Relaxed structures: P21 HfZrO4(001) [ferroelectric hafnia (100)] on I-42m Cu2ZnGeS4(001)

1 cell of HfZrO4(001) on 1 of Cu2ZnGeS4(001), with [010] along [100]; the film is strained by +4.4% and +4.0% in the plane and −2.6% along its normal. The learned potential PET-MAD placed the film on the substrate, for up to three pairs of terminations. DFT then relaxed up to 6 Å on each side of the interface, with the rest of the substrate held and the rest of the film rigid, and the same atoms of each slab alone.

The interface (10 Cu, 5 Ge, 8 Hf, 32 O, 20 S, 5 Zn and 8 Zr atoms), relaxed in r2SCAN+rVV10:
88
Lattice="5.2623 0 0 0 5.2623 0 0 0 60.48" pbc="T T F"
Cu 2.623 0.004 7.234
S 1.218 1.538 7.492
S 4.032 3.737 7.491
Zn 5.259 0.003 8.824
Ge 2.628 2.635 8.869
S 3.899 1.348 10.222
S 1.359 3.926 10.222
Cu 2.632 0.003 11.525
Cu 0.004 2.632 11.499
S 1.276 1.276 12.819
S 3.986 3.986 12.819
Ge 0 0 14.164
Zn 2.631 2.631 14.164
S 3.986 1.276 15.51
S 1.276 3.986 15.51
Cu 2.631 0 16.809
Cu 0 2.631 16.809
S 1.355 1.355 18.109
S 3.907 3.907 18.109
Zn 0 0 19.454
Ge 2.631 2.631 19.454
S 3.907 1.355 20.8
S 1.355 3.907 20.8
Cu 2.631 0 22.1
Cu 0 2.631 22.1
S 1.276 1.276 23.399
S 3.986 3.986 23.399
Ge 0 0 24.745
Zn 2.631 2.631 24.745
S 3.986 1.276 26.09
S 1.276 3.986 26.09
Cu 2.628 0.005 27.377
Cu 5.257 2.638 27.4
S 1.344 1.333 28.686
S 3.906 3.937 28.685
Ge 2.622 2.631 29.997
Zn 5.245 0.011 30.097
S 4.033 1.582 31.378
S 1.331 3.819 31.382
Cu 2.851 5.229 32.221
O 1.256 1.142 33.227
O 3.842 4.07 33.54
Hf 2.422 2.561 34.005
Hf 5.178 0.061 34.309
O 1.328 3.968 34.935
O 3.922 1.592 35.01
O 1.477 1.602 35.796
O 4.525 4.649 36.177
Zr 3.07 0.741 36.8
Zr 0.583 3.244 36.897
O 2.239 4.26 37.547
O 4.433 1.861 37.914
O 1.832 1.846 38.295
O 4.964 4.314 38.708
Hf 3.124 3.241 39.246
Hf 0.491 0.778 39.559
O 2.324 4.974 40.097
O 4.45 2.2 40.577
O 1.817 2.19 40.758
O 4.972 5.011 41.254
Zr 3.112 0.774 41.803
Zr 0.484 3.261 42.109
O 2.356 4.29 42.66
O 4.455 1.846 43.154
O 1.825 1.833 43.335
O 4.964 4.316 43.817
Hf 3.124 3.242 44.355
Hf 0.491 0.779 44.669
O 2.324 4.976 45.206
O 4.45 2.202 45.687
O 1.817 2.191 45.867
O 4.972 5.012 46.364
Zr 3.112 0.775 46.912
Zr 0.484 3.263 47.218
O 2.356 4.291 47.77
O 4.467 1.88 48.165
O 1.803 1.852 48.603
O 4.827 4.332 48.9
Hf 3.209 3.285 49.553
Hf 0.433 0.749 49.685
O 1.798 4.561 50.332
O 4.106 1.669 50.608
O 1.223 1.481 51.514
O 3.948 4.034 51.515
Zr 2.448 5.229 52.262
Zr 4.99 2.551 52.406
O 1.173 3.971 53.095
O 3.74 1.288 53.268

The strained slab of P21 HfZrO4(001) [ferroelectric hafnia (100)] alone (8 Hf, 32 O and 8 Zr atoms), relaxed in r2SCAN+rVV10:
48
Lattice="5.2623 0 0 0 5.2623 0 0 0 33.6" pbc="T T F"
O 1.093 1.185 6.779
O 3.774 3.863 6.947
Hf 2.347 2.453 7.616
Hf 5.057 5.129 7.733
O 3.865 1.394 8.472
O 1.297 3.949 8.454
O 1.533 1.636 9.419
O 4.469 4.525 9.667
Zr 3.116 0.704 10.351
Zr 0.608 3.245 10.459
O 2.245 4.265 11.117
O 4.471 1.838 11.452
O 1.867 1.836 11.874
O 4.982 4.306 12.263
Hf 3.142 3.233 12.801
Hf 0.509 0.77 13.114
O 2.342 4.966 13.652
O 4.468 2.192 14.132
O 1.835 2.181 14.313
O 4.99 5.003 14.809
Zr 3.13 0.765 15.358
Zr 0.501 3.253 15.664
O 2.373 4.281 16.215
O 4.473 1.838 16.709
O 1.842 1.825 16.89
O 4.982 4.307 17.372
Hf 3.142 3.234 17.91
Hf 0.509 0.771 18.224
O 2.342 4.968 18.761
O 4.468 2.193 19.242
O 1.835 2.183 19.422
O 4.99 5.004 19.919
Zr 3.13 0.767 20.467
Zr 0.501 3.254 20.773
O 2.373 4.283 21.325
O 4.485 1.871 21.72
O 1.821 1.844 22.158
O 4.845 4.324 22.456
Hf 3.226 3.277 23.108
Hf 0.45 0.741 23.24
O 1.815 4.553 23.887
O 4.123 1.661 24.163
O 1.241 1.473 25.069
O 3.966 4.025 25.07
Zr 2.466 5.221 25.817
Zr 5.008 2.543 25.961
O 1.19 3.963 26.65
O 3.757 1.28 26.823

The interface (10 Cu, 5 Ge, 8 Hf, 32 O, 20 S, 5 Zn and 8 Zr atoms), relaxed in r2SCAN+rVV10:
88
Lattice="5.2623 0 0 0 5.2623 0 0 0 60.48" pbc="T T F"
Cu 2.623 0.004 7.233
S 1.218 1.538 7.491
S 4.032 3.737 7.49
Zn 5.259 0.003 8.823
Ge 2.628 2.635 8.868
S 3.899 1.348 10.221
S 1.359 3.926 10.221
Cu 2.632 0.003 11.524
Cu 0.004 2.632 11.498
S 1.276 1.276 12.818
S 3.986 3.986 12.818
Ge 0 0 14.163
Zn 2.631 2.631 14.163
S 3.986 1.276 15.509
S 1.276 3.986 15.509
Cu 2.631 0 16.808
Cu 0 2.631 16.808
S 1.355 1.355 18.108
S 3.907 3.907 18.108
Zn 0 0 19.453
Ge 2.631 2.631 19.453
S 3.907 1.355 20.799
S 1.355 3.907 20.799
Cu 2.631 0 22.099
Cu 0 2.631 22.099
S 1.276 1.276 23.398
S 3.986 3.986 23.398
Ge 0 0 24.744
Zn 2.631 2.631 24.744
S 3.986 1.276 26.089
S 1.276 3.986 26.089
Cu 2.63 0.002 27.376
Cu 5.258 2.636 27.399
S 1.347 1.332 28.683
S 3.905 3.932 28.685
Ge 2.624 2.626 30.001
Zn 5.249 0.008 30.089
S 4.031 1.565 31.377
S 1.325 3.816 31.379
Cu 2.851 5.21 32.236
O 1.27 1.133 33.236
O 3.845 4.074 33.554
Zr 2.417 2.568 34.033
Zr 5.184 0.072 34.346
O 1.323 3.963 35.001
O 3.901 1.586 35.062
O 1.443 1.579 35.832
O 4.484 4.613 36.218
Hf 3.055 0.735 36.818
Hf 0.574 3.237 36.928
O 2.2 4.29 37.579
O 4.43 1.83 37.911
O 1.835 1.851 38.304
O 4.989 4.258 38.722
Zr 3.128 3.233 39.271
Zr 0.5 0.745 39.577
O 2.372 4.979 40.129
O 4.472 2.16 40.622
O 1.841 2.173 40.804
O 4.981 4.953 41.285
Hf 3.14 0.764 41.824
Hf 0.508 3.228 42.137
O 2.341 4.293 42.675
O 4.467 1.805 43.155
O 1.833 1.816 43.336
O 4.989 4.256 43.832
Zr 3.128 3.232 44.38
Zr 0.5 0.744 44.686
O 2.372 4.978 45.238
O 4.472 2.159 45.731
O 1.841 2.172 45.913
O 4.981 4.952 46.395
Hf 3.14 0.763 46.933
Hf 0.508 3.226 47.246
O 2.341 4.292 47.784
O 4.494 1.831 48.172
O 1.838 1.82 48.596
O 4.867 4.266 48.925
Zr 3.233 3.242 49.581
Zr 0.479 0.697 49.7
O 1.823 4.501 50.389
O 4.166 1.639 50.623
O 1.228 1.379 51.589
O 3.932 3.951 51.599
Hf 2.42 5.116 52.326
Hf 4.979 2.453 52.436
O 1.135 3.844 53.127
O 3.713 1.176 53.267

The strained slab of P21 HfZrO4(001) [ferroelectric hafnia (100)] alone (8 Hf, 32 O and 8 Zr atoms), relaxed in r2SCAN+rVV10:
48
Lattice="5.2623 0 0 0 5.2623 0 0 0 33.6" pbc="T T F"
O 1.123 1.233 6.783
O 3.814 3.919 6.971
Zr 2.371 2.498 7.643
Zr 5.093 5.181 7.783
O 3.869 1.429 8.538
O 1.321 3.978 8.531
O 1.499 1.625 9.441
O 4.449 4.519 9.717
Hf 3.091 0.706 10.366
Hf 0.597 3.241 10.489
O 2.209 4.295 11.147
O 4.461 1.812 11.445
O 1.864 1.841 11.881
O 5.005 4.25 12.278
Zr 3.144 3.225 12.826
Zr 0.516 0.738 13.132
O 2.388 4.972 13.684
O 4.488 2.153 14.177
O 1.857 2.166 14.359
O 4.997 4.946 14.841
Hf 3.156 0.757 15.379
Hf 0.524 3.22 15.692
O 2.357 4.286 16.23
O 4.483 1.798 16.71
O 1.85 1.808 16.891
O 5.005 4.249 17.387
Zr 3.144 3.224 17.936
Zr 0.516 0.737 18.242
O 2.388 4.971 18.793
O 4.488 2.152 19.286
O 1.857 2.165 19.468
O 4.997 4.945 19.95
Hf 3.156 0.756 20.488
Hf 0.524 3.219 20.801
O 2.357 4.285 21.339
O 4.51 1.823 21.728
O 1.854 1.813 22.151
O 4.883 4.258 22.48
Zr 3.249 3.235 23.136
Zr 0.495 0.69 23.255
O 1.839 4.494 23.945
O 4.182 1.632 24.178
O 1.244 1.371 25.144
O 3.948 3.944 25.154
Hf 2.436 5.109 25.881
Hf 4.995 2.446 25.991
O 1.151 3.836 26.682
O 3.73 1.169 26.822
